Relaxed surfaces of MnCo (Cmmm)

Miller indices refer to the conventional cell with roughly a = 4.1 Å, b = 14.5 Å, c = 4.1 Å. A slab's termination, or an adsorbate's site, needn't be the most stable one. Unless it was free, the lattice is the bulk crystal's, which may come from another functional.

A (010) slab with H added as an adsorbate (20 Co, 1 H and 20 Mn atoms, net moment 0.2 μB), relaxed in RPBE with the first 28 atoms held:
41
Lattice="4.1377 4.1385 0 -4.1377 4.1385 0 0 0 27.1331" pbc="T T F"
Mn 0 2.069 5.848
Mn 0 6.208 5.848
Mn -2.069 4.138 5.867
Mn 2.069 4.138 5.867
Co 0 0 7.323
Co -2.069 2.069 7.324
Co 2.069 2.069 7.324
Co 0 4.138 7.323
Co 0 2.069 8.737
Mn -2.069 4.138 8.748
Mn 2.069 4.138 8.748
Co 0 6.208 8.737
Co 0 0 10.149
Co -2.069 2.069 10.149
Co 2.069 2.069 10.149
Co 0 4.138 10.149
Mn 0 2.069 11.617
Mn -2.069 4.138 11.613
Mn 2.069 4.138 11.613
Mn 0 6.208 11.617
Mn 0 0 13.02
Mn -2.069 2.069 13.016
Mn 2.069 2.069 13.016
Mn 0 4.138 13.02
Co 0 2.069 14.484
Co -2.069 4.138 14.484
Co 2.069 4.138 14.484
Co 0 6.208 14.484
Mn 0 0.006 15.882
Mn 0 4.133 15.883
Co -2.067 6.208 15.888
Co 2.067 6.208 15.887
Co -2.069 4.138 17.308
Co 2.068 4.139 17.307
Co 0.001 6.208 17.315
Co 0 2.069 17.361
Mn -0.001 4.177 18.765
Mn -2.028 6.208 18.774
Mn 2.028 6.208 18.776
Mn -0.001 8.24 18.765
H 0 2.069 19.061

A (010) slab (20 Co and 20 Mn atoms), relaxed in RPBE with the first 28 atoms held:
40
Lattice="4.1377 4.1385 0 -4.1377 4.1385 0 0 0 27.1331" pbc="T T F"
Mn 0 2.069 5.848
Mn 0 6.208 5.848
Mn -2.069 4.138 5.867
Mn 2.069 4.138 5.867
Co 0 0 7.323
Co -2.069 2.069 7.324
Co 2.069 2.069 7.324
Co 0 4.138 7.323
Co 0 2.069 8.737
Mn -2.069 4.138 8.748
Mn 2.069 4.138 8.748
Co 0 6.208 8.737
Co 0 0 10.149
Co -2.069 2.069 10.149
Co 2.069 2.069 10.149
Co 0 4.138 10.149
Mn 0 2.069 11.617
Mn -2.069 4.138 11.613
Mn 2.069 4.138 11.613
Mn 0 6.208 11.617
Mn 0 0 13.02
Mn -2.069 2.069 13.016
Mn 2.069 2.069 13.016
Mn 0 4.138 13.02
Co 0 2.069 14.484
Co -2.069 4.138 14.484
Co 2.069 4.138 14.484
Co 0 6.208 14.484
Mn 0 0 15.884
Co -2.067 2.069 15.896
Co 2.067 2.069 15.895
Mn 0 4.138 15.884
Co 0 2.069 17.308
Co -2.069 4.139 17.308
Co 2.069 4.138 17.308
Co 0 6.208 17.307
Mn 0 0 18.764
Mn -2.07 2.07 18.782
Mn 2.07 2.07 18.783
Mn 0 4.14 18.765
